Relaxed structures from a DFT study of H at the Σ5 (310)[001] symmetric tilt grain boundary in bcc Mo

They can include metastable forms and reference structures, such as a clean host or a free molecule. Learned potentials proposed many of the starting structures, and made any amorphous part.

A bicrystal and its third vector (HMo130), relaxed in r2SCAN:
131
Lattice="7.8769 4.9818 -0.0049 -7.8769 4.9818 0.006 -0.0183 0.0031 26.4104" pbc="T T T"
Mo -4.726 4.442 0.005
Mo -1.575 4.442 0.005
Mo 1.576 4.444 0.001
Mo 4.727 4.442 -0.005
Mo 0.001 9.424 0.001
Mo -1.993 1.498 1.198
Mo 1.158 1.498 1.194
Mo -3.568 6.479 1.193
Mo -0.418 6.481 1.193
Mo 2.733 6.48 1.194
Mo -3.471 3.495 2.119
Mo -0.32 3.495 2.117
Mo 2.831 3.495 2.113
Mo -1.896 8.477 2.113
Mo 1.255 8.477 2.114
Mo -0.334 0.484 3.119
Mo -5.06 5.467 3.119
Mo -1.909 5.466 3.114
Mo 1.242 5.466 3.114
Mo 4.393 5.466 3.114
Mo -1.9 2.494 4.121
Mo 1.251 2.494 4.117
Mo -3.475 7.475 4.117
Mo -0.324 7.475 4.117
Mo 2.826 7.476 4.117
Mo -6.628 4.478 5.107
Mo -3.477 4.479 5.106
Mo -0.326 4.479 5.106
Mo 2.825 4.479 5.102
Mo 5.975 4.48 5.096
Mo -0.328 1.488 6.101
Mo -5.054 6.469 6.101
Mo -1.902 6.47 6.096
Mo 1.248 6.47 6.096
Mo 4.398 6.47 6.096
Mo -5.054 3.487 7.11
Mo -1.904 3.489 7.109
Mo 1.248 3.489 7.104
Mo 4.399 3.489 7.097
Mo -0.327 8.47 7.104
Mo -6.629 5.478 8.101
Mo -3.479 5.477 8.097
Mo -0.327 5.479 8.099
Mo 2.823 5.479 8.1
Mo 5.975 5.48 8.1
Mo -3.477 2.48 9.089
Mo -0.327 2.483 9.088
Mo 2.829 2.484 9.074
Mo -1.899 7.464 9.082
Mo 1.25 7.463 9.083
Mo -5.058 4.488 10.094
Mo -1.907 4.49 10.095
Mo 1.239 4.491 10.09
Mo 4.389 4.489 10.091
Mo -0.338 9.47 10.087
Mo -1.895 1.482 11.096
Mo 1.259 1.474 11.059
Mo -3.467 6.46 11.077
Mo -0.323 6.465 11.091
Mo 2.825 6.463 11.093
Mo -3.563 3.472 12.011
Mo -0.418 3.487 12.018
Mo 2.737 3.484 11.997
Mo -1.997 8.465 12.011
Mo 1.155 8.457 12.004
H 1.569 1.779 13.105
Mo -0.02 0.552 13.224
Mo -4.737 5.532 13.205
Mo -1.6 5.521 13.204
Mo 1.558 5.523 13.206
Mo 4.718 5.52 13.209
Mo -2.767 3.486 14.408
Mo 0.373 3.493 14.429
Mo 3.53 3.492 14.402
Mo -1.201 8.455 14.407
Mo 1.958 8.464 14.407
Mo -1.292 1.484 15.336
Mo 1.859 1.487 15.346
Mo -2.866 6.469 15.32
Mo 0.292 6.47 15.32
Mo 3.439 6.47 15.319
Mo -4.425 4.495 16.329
Mo -1.275 4.496 16.329
Mo 1.876 4.499 16.329
Mo 5.023 4.497 16.317
Mo 0.296 9.477 16.322
Mo -2.863 2.488 17.335
Mo 0.287 2.489 17.342
Mo 3.441 2.489 17.328
Mo -1.285 7.468 17.329
Mo 1.866 7.47 17.328
Mo -6.01 5.485 18.32
Mo -2.86 5.486 18.312
Mo 0.291 5.486 18.313
Mo 3.442 5.485 18.313
Mo 6.593 5.484 18.314
Mo -4.435 3.494 19.312
Mo -1.284 3.495 19.314
Mo 1.867 3.495 19.309
Mo 5.018 3.495 19.302
Mo 0.292 8.475 19.306
Mo 0.292 1.493 20.322
Mo -4.434 6.476 20.321
Mo -1.284 6.476 20.316
Mo 1.867 6.477 20.316
Mo 5.017 6.477 20.316
Mo -6.011 4.485 21.315
Mo -2.861 4.486 21.315
Mo 0.29 4.485 21.315
Mo 3.441 4.485 21.31
Mo 6.592 4.485 21.304
Mo -1.287 2.5 22.3
Mo 1.864 2.5 22.295
Mo -2.862 7.482 22.295
Mo 0.289 7.482 22.294
Mo 3.439 7.482 22.295
Mo 0.298 0.491 23.298
Mo -4.428 5.473 23.298
Mo -1.278 5.473 23.298
Mo 1.873 5.473 23.298
Mo 5.023 5.473 23.298
Mo -2.866 3.501 24.303
Mo 0.284 3.501 24.304
Mo 3.435 3.502 24.299
Mo -1.291 8.483 24.298
Mo 1.86 8.483 24.298
Mo -1.194 1.504 25.223
Mo 1.957 1.504 25.218
Mo -2.769 6.486 25.218
Mo 0.382 6.486 25.218
Mo 3.533 6.487 25.218
